Relaxed structures: P63/mmc PtSn(10-10) on Fm-3m Cu(100)

4 cells of PtSn(10-10) on 15 of Cu(100), with [0001] along [01-3]; the film is strained by +3.2% and +2.5% in the plane and −2.8% along its normal. The learned potential PET-MAD placed the film on the substrate, for up to three pairs of terminations. DFT then relaxed up to 6 Å on each side of the interface, with the rest of the substrate held and the rest of the film rigid, and the same atoms of each slab alone.

The interface (105 Cu, 32 Pt and 32 Sn atoms), relaxed in r2SCAN+rVV10:
169
Lattice="2.5239 5.0479 0 -15.1436 7.5718 0 0 0 38.4" pbc="T T F"
Cu -2.524 2.523 7.016
Cu 0 2.523 7.016
Cu -7.572 5.047 7.016
Cu -5.048 5.047 7.016
Cu -2.524 5.047 7.016
Cu 0 5.047 7.016
Cu 2.524 5.047 7.016
Cu -12.62 7.571 7.016
Cu -10.096 7.571 7.016
Cu -7.572 7.571 7.016
Cu -5.048 7.571 7.016
Cu -2.524 7.571 7.016
Cu -12.62 10.095 7.016
Cu -10.096 10.095 7.016
Cu -7.572 10.095 7.016
Cu -1.263 1.261 8.734
Cu -6.311 3.784 8.734
Cu -3.787 3.785 8.734
Cu -1.263 3.784 8.734
Cu 1.261 3.784 8.734
Cu -11.358 6.308 8.734
Cu -8.834 6.308 8.734
Cu -6.31 6.308 8.734
Cu -3.787 6.308 8.734
Cu -1.263 6.308 8.734
Cu -13.882 8.832 8.734
Cu -11.358 8.832 8.734
Cu -8.834 8.832 8.734
Cu -6.311 8.832 8.734
Cu -11.358 11.356 8.734
Cu 0.001 0.001 10.512
Cu -5.047 2.525 10.512
Cu -2.523 2.525 10.512
Cu 0.001 2.525 10.512
Cu -10.095 5.049 10.512
Cu -7.571 5.049 10.512
Cu -5.047 5.049 10.512
Cu -2.523 5.049 10.512
Cu 0.001 5.049 10.512
Cu -12.619 7.573 10.512
Cu -10.095 7.573 10.512
Cu -7.571 7.573 10.512
Cu -5.047 7.573 10.512
Cu -12.619 10.097 10.512
Cu -10.095 10.097 10.512
Cu -1.262 1.262 12.266
Cu -6.31 3.786 12.266
Cu -3.786 3.786 12.266
Cu -1.262 3.786 12.266
Cu 1.262 3.786 12.266
Cu -11.358 6.31 12.266
Cu -8.834 6.31 12.266
Cu -6.31 6.31 12.266
Cu -3.786 6.31 12.266
Cu -1.262 6.31 12.266
Cu -13.882 8.834 12.266
Cu -11.358 8.834 12.266
Cu -8.834 8.834 12.266
Cu -6.31 8.834 12.266
Cu -11.358 11.358 12.266
Cu -0.008 0.019 14.026
Cu -7.587 5.04 14.025
Cu -5.034 5.036 14.037
Cu -0.022 5.082 14.042
Cu -12.601 7.57 14.031
Cu -5.058 7.561 14.037
Cu -2.508 7.561 14.029
Cu -2.518 2.533 14.052
Cu -0.006 2.551 14.058
Cu -2.515 5.042 14.06
Cu -10.081 7.547 14.057
Cu -7.585 7.571 14.065
Cu -12.618 10.104 14.083
Cu -10.09 10.081 14.053
Cu -7.582 10.085 14.051
Cu -6.315 3.757 15.776
Cu -3.78 3.75 15.824
Cu 1.226 3.887 15.767
Cu -6.328 6.261 15.77
Cu -3.751 6.317 15.801
Cu -13.937 8.797 15.814
Cu -11.321 8.782 15.79
Cu -6.308 8.849 15.822
Cu -11.289 11.431 15.809
Cu -1.263 1.324 15.859
Cu -1.276 3.822 15.886
Cu -11.361 6.25 15.871
Cu -8.844 6.258 15.868
Cu -1.264 6.332 15.884
Cu -8.829 8.816 15.888
Cu -12.627 10.162 17.223
Cu -5.097 4.97 17.434
Cu -7.466 7.463 17.518
Cu -5.002 7.578 17.469
Cu 0.044 2.525 17.627
Cu -2.625 5.129 17.635
Cu 0.08 5.133 17.585
Cu -10.16 7.481 17.567
Cu -2.555 2.571 17.685
Cu -12.607 7.631 17.706
Cu -7.574 10.011 17.744
Cu -10.138 10.13 17.7
Cu 0.006 0.019 17.78
Cu -5.027 2.549 17.798
Cu -7.585 4.979 17.752
Sn -1.201 4.063 19.492
Sn -4.929 6.193 19.593
Sn -8.747 8.106 19.562
Sn -12.508 9.814 19.588
Pt -6.134 8.571 19.723
Pt -3.817 3.787 19.931
Pt 1.338 4.515 20.181
Pt -11.269 7.566 20.223
Pt 0.084 1.894 20.295
Pt -7.437 5.902 20.341
Pt -2.392 6.343 20.294
Pt -10.015 10.225 20.423
Sn -2.457 1.665 21.305
Sn -6.244 3.585 21.259
Sn -9.936 5.429 21.319
Sn -13.823 7.335 21.35
Sn -3.104 5.056 22.549
Sn 0.723 3.256 22.594
Sn -6.827 7.066 22.625
Sn -10.668 8.845 22.647
Pt -1.813 2.903 23.671
Pt -5.594 4.804 23.681
Pt -0.561 5.438 23.68
Pt -9.366 6.691 23.714
Pt -4.314 7.337 23.653
Pt -13.185 8.593 23.7
Pt -8.111 9.233 23.671
Pt -11.904 11.109 23.704
Sn -0.547 0.703 24.779
Sn -4.333 2.595 24.779
Sn -8.119 4.488 24.779
Sn -11.905 6.381 24.779
Sn -1.178 4.173 26.035
Sn -4.963 6.066 26.035
Sn -8.749 7.959 26.035
Sn -12.535 9.852 26.035
Pt 0.083 1.966 27.125
Pt -3.703 3.859 27.125
Pt 1.345 4.487 27.126
Pt -7.489 5.752 27.125
Pt -2.441 6.379 27.126
Pt -11.275 7.645 27.125
Pt -6.227 8.272 27.126
Pt -10.013 10.165 27.126
Sn -2.439 1.65 28.199
Sn -6.225 3.543 28.199
Sn -10.011 5.436 28.199
Sn -13.797 7.329 28.199
Sn 0.714 3.229 29.485
Sn -3.072 5.121 29.485
Sn -6.858 7.014 29.485
Sn -10.644 8.907 29.485
Pt -1.804 2.927 30.5
Pt -5.59 4.82 30.5
Pt -0.555 5.423 30.499
Pt -9.376 6.713 30.5
Pt -4.341 7.316 30.499
Pt -13.161 8.606 30.5
Pt -8.127 9.209 30.499
Pt -11.913 11.102 30.499
Sn -0.547 0.708 31.441
Sn -4.333 2.6 31.441
Sn -8.119 4.493 31.441
Sn -11.905 6.386 31.441

The strained slab of P63/mmc PtSn(10-10) alone (32 Pt and 32 Sn atoms), relaxed in r2SCAN+rVV10:
64
Lattice="2.5239 5.0479 0 -15.1436 7.5718 0 0 0 25.6" pbc="T T F"
Sn -1.17 4.161 6.718
Sn -4.956 6.054 6.718
Sn -8.742 7.947 6.718
Sn -12.528 9.84 6.718
Pt 0.096 1.962 7.777
Pt -3.69 3.855 7.777
Pt 1.349 4.467 7.777
Pt -7.476 5.748 7.777
Pt -2.437 6.36 7.777
Pt -11.262 7.641 7.777
Pt -6.223 8.253 7.777
Pt -10.009 10.146 7.777
Sn -2.432 1.637 8.669
Sn -6.218 3.53 8.669
Sn -10.004 5.423 8.669
Sn -13.79 7.316 8.669
Sn 0.723 3.214 10.057
Sn -3.063 5.107 10.057
Sn -6.849 7 10.057
Sn -10.635 8.893 10.057
Pt -1.807 2.888 11.077
Pt -5.593 4.78 11.077
Pt -0.533 5.434 11.077
Pt -9.379 6.673 11.077
Pt -4.319 7.327 11.077
Pt -13.164 8.566 11.077
Pt -8.105 9.22 11.077
Pt -11.891 11.113 11.077
Sn -0.539 0.69 12.172
Sn -4.325 2.583 12.172
Sn -8.111 4.476 12.172
Sn -11.897 6.369 12.172
Sn -1.17 4.161 13.429
Sn -4.956 6.054 13.429
Sn -8.742 7.947 13.429
Sn -12.528 9.84 13.429
Pt 0.091 1.954 14.519
Pt -3.695 3.847 14.519
Pt 1.353 4.474 14.52
Pt -7.481 5.74 14.519
Pt -2.433 6.367 14.52
Pt -11.267 7.633 14.519
Pt -6.219 8.26 14.52
Pt -10.005 10.153 14.52
Sn -2.431 1.638 15.593
Sn -6.217 3.531 15.593
Sn -10.003 5.424 15.593
Sn -13.789 7.317 15.593
Sn 0.722 3.216 16.879
Sn -3.064 5.109 16.879
Sn -6.85 7.002 16.879
Sn -10.636 8.895 16.879
Pt -1.796 2.915 17.894
Pt -5.582 4.808 17.894
Pt -0.547 5.411 17.892
Pt -9.368 6.701 17.894
Pt -4.333 7.304 17.892
Pt -13.153 8.594 17.894
Pt -8.119 9.197 17.892
Pt -11.905 11.089 17.892
Sn -0.539 0.695 18.834
Sn -4.325 2.588 18.834
Sn -8.111 4.481 18.834
Sn -11.897 6.374 18.834
